Computed properties of LaZr2Sn (Cmcm)

The starting structure is a guess, made by putting other elements into another crystal's structure, and relaxing or resizing it with learned potentials.

How was it computed?
Our DFT code relaxed the cell in r2SCAN, with our DFT code's soft PAW datasets, plane waves to 500 eV, Gaussian smearing of 0.1 eV. A copy was also relaxed with the hybrid HSE06 (our DFT code) and PBEsol (our DFT code).

Computing times, on virtual CPUs of a shared Intel Xeon server
Method | k-points | One run
r2SCAN (our DFT code) | 9×8×8 | 3.3 min on 2 CPUs
PBEsol (our DFT code) | 9×8×8 | 5.3 min on 1 CPU
r2SCAN+SOC (our DFT code) | 9×8×8 | 5 min on 4 CPUs
HSE06 (our DFT code) | 7×7×7 | 1.8 min on 12 CPUs
One run is the wall time to compute the 8-atom cell from scratch, at fixed geometry with those k-points, plus any analysis of its bands, orbitals and charges, which differs between methods.

HSE06 tends to make a metal's bands too wide and its moments too large, so a GGA is often nearer to measurement. The density of states is a broadened average over interpolated bands, and can be 20% or more from the value at the Fermi level itself.

Where are the atoms?
The crystal is orthorhombic (Cmcm). Its primitive cell in extended XYZ format, in Å:
8
Lattice="0 0 -4.5119 -4.5013 0 0 -2.2507 11.0811 0" pbc="T T T"
Zr -2.251 1.088 -3.384
Zr -4.501 9.993 -1.128
Zr -2.251 9.978 -3.384
Zr -4.501 1.103 -1.128
Sn -4.501 7.723 -3.384
Sn -2.251 3.358 -1.128
La -4.501 4.203 -3.384
La -2.251 6.878 -1.128

What does the calculation predict?
Formation energy (eV/atom): r2SCAN gives −0.517, HSE06 gives −0.542, PBEsol gives −0.460
Volume per atom (Å³): r2SCAN gives 28.13, HSE06 gives 28.05, PBEsol gives 26.63
Bulk modulus (GPa): r2SCAN gives 66, PBEsol gives 66
Density of states at E_F (states/eV per atom): r2SCAN gives 0.92, HSE06 gives 0.69, PBEsol gives 1.20
Shear modulus (GPa): r2SCAN gives 31, PBEsol gives 23

It has no band gap in r2SCAN, and the states at the Fermi level are mainly La d and Zr d. It has none in HSE06 either. GAM in the program VASP disagrees on the formation energy, giving −0.296 eV/atom.

What is known of its stability?
At 0 K, the machine-learned potential MACE-MPA-0 finds no imaginary vibration in a supercell of 32 atoms.